Relaxed surfaces of AlSc3Mg2S8 (R-3m)

Miller indices refer to the conventional cell with roughly a = 7.4 Å, c = 18.2 Å. A slab's termination, or an adsorbate's site, needn't be the most stable one. Unless it was free, the lattice is the bulk crystal's, which may come from another functional.

A (01-12) slab (4 Al, 8 Mg, 32 S and 12 Sc atoms), relaxed in r2SCAN with the first 26 atoms held:
56
Lattice="7.4659 0 0 0 14.9143 0 0 0 25.4522" pbc="T T F"
S 1.7 1.798 11.347
S 5.765 1.798 11.347
S 1.7 9.255 11.347
S 5.765 9.255 11.347
Al 0 0.018 11.405
Sc 0 3.746 11.405
Al 0 7.475 11.405
Sc 0 11.203 11.405
S 1.7 5.694 11.464
S 5.765 5.694 11.464
S 1.7 13.151 11.464
S 5.765 13.151 11.464
Mg 3.733 1.882 12.726
Mg 3.733 9.339 12.726
S 0 7.396 13.867
S 0 14.854 13.867
S 0 3.866 13.962
Sc 1.866 5.615 14.043
Sc 5.599 5.615 14.043
S 0 11.323 13.962
Sc 1.866 13.072 14.043
Sc 5.599 13.072 14.043
S 3.733 7.364 14.125
S 3.733 14.821 14.125
S 3.733 3.833 14.22
S 3.733 11.29 14.22
S 3.733 7.433 8.424
S 3.733 0.227 8.506
S 3.734 3.736 8.569
S 3.733 10.959 8.684
S 0.001 3.776 8.773
S 0 10.884 8.776
S 0 0.218 8.933
Sc 1.899 1.842 8.902
Sc 5.566 1.842 8.901
S 0 7.364 8.914
Sc 1.908 9.303 8.906
Sc 5.557 9.303 8.906
Mg 2.034 5.603 9.025
Mg 5.432 5.604 9.026
Mg 3.733 13.113 9.926
Mg 7.395 1.68 15.459
Mg 0.014 9.438 15.592
Al 3.711 3.725 16.469
Al 3.732 11.262 16.482
Sc 3.762 7.739 16.58
S 2.064 13.045 16.625
S 5.383 13.058 16.629
Sc 3.724 14.89 16.58
S 5.421 5.521 16.687
S 2.107 5.581 16.692
S 5.394 2.119 16.929
S 1.894 2.216 16.93
Mg 0.066 4.219 16.873
S 2.109 9.532 16.909
S 5.39 9.549 16.908

A (02-21) slab (8 Al, 16 Mg, 64 S and 24 Sc atoms), relaxed in r2SCAN:
112
Lattice="12.9111 0 0 4.3172 14.2941 0 0 0 27.6333" pbc="T T F"
S 6.216 5.93 7.963
S 12.932 10.397 8.033
S 15.141 13.276 8.026
S 11.763 2.291 8.145
S 12.751 6.218 8.117
S 8.647 12.929 8.227
Al 12.481 0.292 8.487
S 5.555 2.285 8.472
S 7.55 9.325 8.492
Mg 11.048 11.997 8.675
Mg 8.235 5.388 9.044
Sc 11.967 8.242 9.037
Sc 3.681 0.867 9.142
Sc 9.7 1.002 9.15
Sc 4.498 4.559 9.175
Sc 5.469 8.025 9.17
Sc 6.79 11.519 9.179
Mg 13.003 4.193 9.304
Mg 14.874 11.11 9.292
S 5.626 13.935 9.636
S 2.388 3.122 9.658
S 3.408 6.741 9.702
S 4.42 10.38 9.685
S 11.929 14.09 9.849
S 8.58 3.132 9.886
S 9.718 7.034 9.919
S 10.459 10.194 10.146
Al 6.523 1.95 10.601
Al 8.562 8.996 10.675
S 10.7 0.67 11.381
S 5.468 4.018 11.407
S 6.547 7.927 11.43
S 12.839 7.904 11.406
S 4.485 0.772 11.452
S 7.452 11.194 11.515
S 11.915 4.213 11.609
Mg 2.205 7.133 11.739
S 13.994 11.36 11.651
Mg 4.404 14.265 11.854
Sc 3.192 2.936 12.148
Sc 9.769 2.968 12.227
Sc 10.838 6.495 12.185
Sc 5.24 10.074 12.186
Sc 12.922 13.596 12.211
Sc 11.804 10.058 12.269
Mg 6.51 5.83 12.686
Mg 8.628 12.965 12.726
S 7.61 1.621 12.769
S 9.707 8.687 12.898
S 2.086 5.043 13.044
S 1.105 1.779 13.093
S 8.815 5.153 13.055
S 3.168 8.943 13.126
S 4.167 12.207 13.118
S 10.915 12.325 13.119
Al 12.968 3.931 13.794
Al 15.012 11.015 13.84
S 4.154 2.621 14.514
S 10.903 2.739 14.516
S 11.902 6.003 14.507
S 13.965 13.167 14.54
S 6.255 9.793 14.578
S 12.984 9.903 14.59
S 5.363 6.259 14.735
Mg 6.442 1.981 14.908
Mg 8.559 9.116 14.947
S 7.46 13.325 14.864
Sc 2.148 1.35 15.422
Sc 3.266 4.888 15.365
Sc 9.83 4.873 15.448
Sc 4.232 8.451 15.449
Sc 5.301 11.978 15.406
Sc 11.878 12.01 15.485
Mg 10.666 0.681 15.779
Mg 12.865 7.813 15.895
S 13.987 3.586 15.982
S 16.066 10.733 16.024
S 7.618 3.752 16.118
S 2.231 7.042 16.227
S 8.523 7.019 16.204
S 9.602 10.928 16.226
S 10.585 14.174 16.181
S 4.37 14.276 16.252
Al 6.507 5.95 16.959
Al 8.547 12.996 17.032
S 4.61 4.752 17.487
S 5.352 7.912 17.714
S 6.49 11.814 17.747
S 3.141 0.856 17.784
S 10.649 4.566 17.949
S 11.662 8.205 17.932
S 9.444 1.011 17.997
S 12.681 11.824 17.975
Mg 13.107 3.836 18.341
Mg 14.978 10.753 18.329
Sc 8.28 3.427 18.454
Sc 9.601 6.921 18.463
Sc 10.572 10.387 18.459
Sc 5.369 13.944 18.484
Sc 11.388 14.079 18.491
Sc 3.102 6.704 18.596
Mg 6.834 9.558 18.589
Mg 4.021 2.949 18.958
Al 11.183 0.36 19.146
S 7.52 5.621 19.141
S 9.515 12.661 19.161
S 6.423 2.017 19.406
S 15.23 8.728 19.516
S 16.218 12.655 19.488
S 12.84 1.67 19.607
S 2.138 4.549 19.6
S 8.854 9.016 19.671

A (01-12) slab (2 Al, 4 Mg, 16 S and 6 Sc atoms), relaxed in r2SCAN with the first 14 atoms held:
28
Lattice="7.4572 0 0 0 7.4659 0 0 0 24.3113" pbc="T T F"
S 5.676 1.7 10.206
S 5.676 5.765 10.206
Al 0 0 10.264
Sc 3.729 0 10.264
S 1.781 1.7 10.323
S 1.781 5.765 10.323
Mg 5.593 3.733 11.585
S 0.078 0 12.726
S 3.609 0 12.821
Sc 1.86 1.866 12.902
Sc 1.86 5.599 12.902
S 0.111 3.733 12.984
S 3.641 3.733 13.079
Mg 5.584 0 14.22
S 7.289 3.733 7.289
S 3.948 3.733 7.572
Sc 5.642 1.88 7.73
Sc 5.642 5.586 7.73
S 3.894 0 7.783
S 7.392 0 7.898
Mg 1.807 3.733 8.632
Al 3.68 3.733 15.319
Sc 7.203 3.733 15.382
Mg 3.052 0 15.593
S 1.852 2.113 15.629
S 1.852 5.353 15.629
S 5.282 2.003 15.775
S 5.282 5.463 15.775

A (11-23) slab (4 Al, 8 Mg, 32 S and 12 Sc atoms), relaxed in r2SCAN with the first 22 atoms held:
56
Lattice="7.4572 0 0 -3.7198 12.3795 0 0 0 27.7136" pbc="T T F"
Sc 0.009 5.626 11.587
Al 3.737 5.626 11.587
Sc 1.877 11.815 11.587
Mg 1.873 1.686 11.983
S 5.518 4.062 12.259
S 1.957 4.112 12.364
S 0.096 10.202 12.542
S 3.627 10.162 12.456
Sc 1.877 8.438 13.178
S 3.659 6.675 13.814
S 0.128 6.715 13.9
S 5.518 0.385 13.991
S 1.957 0.435 14.097
Mg 5.601 2.812 14.373
Sc 1.877 5.061 14.769
Al 0.018 11.251 14.769
Sc 3.746 11.251 14.769
Mg -1.846 7.311 15.165
S 1.798 9.688 15.441
S -1.763 9.738 15.546
S 3.627 3.408 15.638
S 0.096 3.448 15.724
S -0.263 7.665 7.232
S 1.925 1.495 7.377
S 5.802 1.353 7.757
Mg 1.99 3.523 8.53
Sc -1.608 6.301 8.53
Sc -0.01 12.373 8.507
Al 0.3 0.412 8.575
S -2.122 10.935 8.866
Mg 1.063 8.422 9.011
S -0.06 4.521 9.214
S 3.912 4.724 9.227
S 1.64 10.696 9.291
Sc 5.592 2.816 9.885
S -0.087 1.169 10.723
S 3.827 1.18 10.676
S -1.849 7.273 10.77
S 1.988 7.154 10.876
Mg -1.881 9.816 11.069
Sc 1.931 1.755 16.513
S -0.038 12.29 17.018
S -3.558 12.353 17.096
S 1.693 6.035 17.166
S -1.763 6.069 17.271
Mg 1.628 8.465 17.723
Mg 5.639 1.102 17.825
Al 0.002 4.347 17.801
Sc -1.832 10.574 17.895
Sc 3.704 4.596 18.267
S 1.749 2.995 18.666
S 3.7 9.287 18.706
S 5.782 3.183 18.896
S -0.279 9.102 19.11
Sc -2.23 7.492 19.271
S 3.837 5.896 20.287

A (01-15) slab (8 Al, 16 Mg, 64 S and 24 Sc atoms), relaxed in r2SCAN:
112
Lattice="12.9263 0 0 -4.3121 14.2957 0 0 0 27.6169" pbc="T T F"
Sc 3.777 5.031 7.758
S 3.046 10.659 7.855
S 2.048 14.266 7.868
S -0.755 3.712 8.113
S 5.715 3.82 8.146
S 4.719 7.119 8.144
S -2.818 10.814 8.161
S 0.207 0.017 8.332
S -1.963 7.26 8.4
Al 2.273 12.384 8.918
Mg 10.039 3.1 8.962
Mg 8.009 10.162 9.033
Mg 5.445 1.525 9.328
Sc 0.915 2.162 9.259
Al 6.346 5.818 9.328
Sc -0.147 5.859 9.274
Mg 3.262 8.893 9.343
Sc -1.035 9.46 9.27
Sc -2.173 12.996 9.265
S 2.152 4.538 9.483
S 0.064 11.747 9.712
S 9.722 0.959 9.825
S 8.463 4.755 9.798
S 7.501 7.907 9.807
S 6.436 11.705 9.802
S 3.083 1.001 9.99
S 0.992 8.031 10.037
Sc 7.416 13.895 10.446
Sc 9.714 6.882 10.578
S 3.184 12.646 11.196
S 5.48 5.562 11.433
S 0.084 1.751 11.515
S 6.455 2.03 11.506
S -1.093 5.678 11.519
S -2.013 9.001 11.512
S 4.352 9.028 11.529
S -3.224 12.872 11.498
Mg 3.14 4.842 11.755
Sc 8.543 0.618 11.98
Sc 5.328 11.347 11.997
Mg 0.958 11.997 11.964
Sc 7.559 4.203 12.219
Sc 6.481 7.846 12.24
Al 2.145 0.635 12.28
Al 0.05 7.835 12.303
Mg 11.795 3.511 12.697
S 8.564 6.483 12.84
Mg -3.209 10.772 12.783
S 6.281 13.589 12.757
S 3.121 2.753 13.034
S 9.499 2.832 13.107
S 1.991 6.581 13.051
S 1.016 9.866 13.148
S 7.384 10.055 13.089
S -0.207 13.79 13.131
Sc 5.347 1.623 13.792
Sc 3.226 8.762 13.825
S 1.19 0.329 14.528
S 7.557 0.519 14.469
S -0.925 7.552 14.51
S 4.469 10.89 14.486
S 6.582 3.803 14.566
S 5.452 7.632 14.582
S 0.01 3.901 14.777
Mg 7.47 13.908 14.834
Mg 9.705 6.873 14.92
S -2.02 11.091 14.86
Al 8.524 2.549 15.314
Al 6.429 9.749 15.337
Sc 2.093 2.538 15.377
Sc 1.015 6.182 15.398
Sc 0.031 9.766 15.637
Sc -1.066 13.333 15.62
Mg 3.304 12.683 15.653
Mg 5.434 5.543 15.862
S 4.221 1.357 16.088
S 10.586 1.383 16.105
S 9.666 4.706 16.098
S 2.119 8.354 16.111
S 8.49 8.633 16.102
S 7.486 11.808 16.119
S 3.094 4.822 16.184
S 1.077 12.034 16.421
Sc 11.786 3.502 17.039
Sc -3.154 10.785 17.17
S 7.582 2.353 17.58
S 5.491 9.383 17.627
S 1.072 2.478 17.81
S 0.111 5.63 17.819
S -1.148 9.426 17.792
S -2.175 12.975 17.815
S 4.197 12.933 17.905
S 6.421 5.847 18.134
Sc 9.608 0.924 18.346
Mg 5.312 1.491 18.274
Sc 8.72 4.525 18.343
Al 2.228 4.567 18.289
Mg 3.129 8.859 18.289
Sc 7.659 8.223 18.357
Sc 6.434 11.684 18.352
Mg 0.564 0.222 18.584
Mg -1.466 7.285 18.655
Al 1.989 12.296 18.699
S 10.537 3.125 19.217
S 8.366 10.367 19.285
S 3.854 3.266 19.473
S 2.858 6.564 19.471
S 9.329 6.672 19.504
S 7.08 13.866 19.456
S 2.214 10.414 19.749
S 1.215 14.021 19.762
Sc 4.797 5.353 19.859
